Relaxed point defects in Y5Ge3 (P63/mcm)

Each is one defect in a periodic cell, named by the atoms that it adds and removes. Nearby atoms may have rearranged, and its site needn't be the most stable one. Unless it was free, the lattice is the bulk crystal's, which may come from another functional.

One Y vacancy (Ge18Y29), relaxed in r2SCAN:
47
Lattice="4.2487 -7.359 6.4412 -8.4974 0 6.4412 -4.2487 -7.359 -6.4412" pbc="T T T"
Y -3.22 -5.561 -1.669
Ge -1.685 -2.893 -1.671
Ge -1.738 -11.883 -1.619
Ge -9.402 -7.372 -1.59
Y -6.286 -7.365 -1.626
Y -3.149 -9.201 -1.5
Y -8.441 -4.939 0
Y 0 -4.841 0
Y -8.497 -9.812 0.065
Y -1.045 -12.845 1.5
Y -2.104 -7.39 1.5
Ge -2.663 -10.282 1.619
Ge 0.924 -7.271 1.619
Y -5.262 -5.591 1.626
Ge -2.588 -4.456 1.59
Ge -6.814 -2.89 1.59
Y -1.024 -1.762 1.626
Ge -6.835 -11.812 1.671
Y -5.291 -9.148 1.669
Y -10.675 -7.367 1.669
Ge -7.596 -7.372 1.671
Y 0 -9.812 2.974
Y -4.249 -12.31 3.221
Y -8.458 -4.883 3.221
Y -0.039 -4.883 3.221
Y -4.249 -2.453 3.221
Y -8.497 -9.812 3.467
Ge -1.662 -11.812 4.771
Ge -5.835 -10.282 4.822
Y -3.206 -9.148 4.772
Ge -0.901 -7.372 4.771
Y 2.178 -7.367 4.772
Ge -9.422 -7.271 4.822
Y -3.235 -5.591 4.815
Y -7.473 -1.762 4.815
Y -7.452 -12.845 4.942
Y -6.393 -7.39 4.942
Ge -5.909 -4.456 4.851
Ge -1.684 -2.89 4.851
Y 0 -9.812 6.376
Y -0.056 -4.939 6.441
Y -5.348 -9.201 7.941
Ge 0.904 -7.372 8.031
Ge -6.759 -11.883 8.06
Y -2.211 -7.365 8.067
Y -5.277 -5.561 8.11
Ge -6.812 -2.893 8.112

One Ge vacancy (Ge17Y30), relaxed in r2SCAN:
47
Lattice="4.2487 -7.359 6.4412 -8.4974 0 6.4412 -4.2487 -7.359 -6.4412" pbc="T T T"
Y -6.328 -7.359 -1.747
Ge -1.672 -11.836 -1.601
Y -3.221 -9.153 -1.616
Y -3.221 -5.565 -1.616
Ge -1.672 -2.882 -1.601
Ge -9.365 -7.359 -1.526
Y -0.004 -9.829 0.003
Y -0.004 -4.889 0.003
Y -1.021 -12.925 1.597
Ge -6.819 -11.83 1.612
Ge -2.609 -10.24 1.605
Y -5.302 -9.169 1.603
Y -10.62 -7.359 1.627
Y -2.201 -7.359 1.607
Ge 0.905 -7.359 1.606
Y -5.302 -5.549 1.603
Ge -2.609 -4.478 1.605
Ge -6.819 -2.888 1.612
Y -1.021 -1.793 1.597
Y -4.26 -12.255 3.223
Y 0.003 -9.818 3.217
Y 0.003 -4.9 3.217
Y -4.26 -2.463 3.223
Y -8.489 -9.876 3.251
Y -8.489 -4.842 3.251
Ge -1.67 -11.825 4.827
Ge -5.931 -10.246 4.83
Y -3.23 -9.14 4.81
Ge -9.39 -7.359 4.763
Ge -0.928 -7.359 4.813
Y 2.169 -7.359 4.827
Y -3.23 -5.578 4.81
Ge -5.931 -4.472 4.83
Ge -1.67 -2.893 4.827
Y -7.454 -12.944 4.86
Y -7.454 -1.774 4.86
Y -6.341 -7.359 4.961
Y -4.238 -12.199 6.417
Y -0.007 -9.794 6.436
Y -0.007 -4.924 6.436
Y -4.238 -2.519 6.417
Y -2.181 -7.359 8.043
Ge -6.807 -11.835 8.053
Y -5.281 -9.137 8.071
Ge 0.92 -7.359 8.063
Y -5.281 -5.581 8.071
Ge -6.807 -2.883 8.053
